Relaxed structures: In0.8125Ga0.1875As/InP on In0.75Al0.25As(001)

Each layer is strained to the substrate's lattice, and an alloy is one quasirandom cell.

A superlattice of the two layers (As24Ga5In43P24), relaxed in r2SCAN:
96
Lattice="8.4584 0 0 0 8.4584 0 0 0 35.4027" pbc="T T T"
Ga 4.251 4.254 0.748
In 8.434 4.249 0.752
In 4.25 8.439 0.757
In 8.428 8.436 0.799
As 2.214 4.234 2.14
As 6.243 4.322 2.238
As 2.131 0.001 2.273
As 6.315 8.355 2.37
In 6.304 2.149 3.747
In 2.16 2.16 3.742
In 2.148 6.303 3.746
Ga 6.297 6.298 3.749
As 8.357 6.325 5.137
As 0.004 2.119 5.222
As 4.23 2.212 5.345
As 4.319 6.246 5.257
Ga 4.251 4.247 6.732
In 8.445 4.245 6.731
In 4.243 8.438 6.742
In 8.438 8.432 6.734
As 2.219 4.244 8.152
As 6.246 4.229 8.18
As 6.332 0.001 8.304
As 2.122 8.452 8.275
In 2.162 2.161 9.782
In 6.305 2.158 9.789
In 2.159 6.305 9.776
In 6.302 6.302 9.782
As 8.454 2.136 11.282
As 0.002 6.32 11.254
As 4.244 2.22 11.417
As 4.23 6.247 11.39
In 8.44 4.245 12.835
Ga 4.248 4.253 12.846
In 4.246 8.447 12.841
In 8.434 8.44 12.793
As 2.212 4.232 14.242
As 2.099 0.004 14.319
As 6.25 4.322 14.328
As 6.353 8.362 14.404
In 2.133 2.139 15.822
In 6.326 2.132 15.82
In 2.129 6.325 15.819
Ga 6.324 6.325 15.812
As 8.356 6.319 17.24
As -0.001 2.134 17.338
As 4.328 6.343 17.276
As 4.231 2.115 17.377
In 8.437 8.431 18.825
In 4.25 4.256 18.877
In 8.436 4.253 18.867
In 4.25 8.432 18.871
P 6.346 4.234 20.34
P 2.111 4.251 20.294
P 2.103 8.433 20.278
P 6.355 8.452 20.324
In 2.111 2.11 21.72
In 6.347 2.11 21.767
In 2.11 6.346 21.765
In 6.347 6.347 21.78
P 0.011 2.113 23.197
P 4.217 2.112 23.191
P 0.004 6.344 23.217
P 4.225 6.345 23.21
In 4.225 0.004 24.649
In 4.225 4.224 24.649
In 0.003 0.004 24.652
In 0.004 4.224 24.652
P 2.114 0.001 26.097
P 6.343 0.002 26.092
P 2.113 4.228 26.102
P 6.345 4.227 26.096
In 2.112 2.111 27.543
In 6.346 2.111 27.543
In 2.112 6.347 27.544
In 6.346 6.347 27.543
P 0.001 2.103 28.993
P 4.228 2.112 28.979
P 4.227 6.346 28.985
P 0.002 6.355 28.999
In 4.225 0.004 30.43
In 0.005 4.225 30.423
In 4.224 4.225 30.421
In 0.005 0.004 30.469
P 2.136 0.012 31.913
P 6.323 0.005 31.893
P 2.115 4.217 31.871
P 6.344 4.225 31.85
In 6.325 2.135 33.321
In 2.134 6.325 33.318
In 6.325 6.325 33.305
In 2.135 2.134 33.367
P 8.453 6.354 34.717
P 8.436 2.103 34.763
P 4.255 2.22 34.839
P 4.235 6.242 34.792
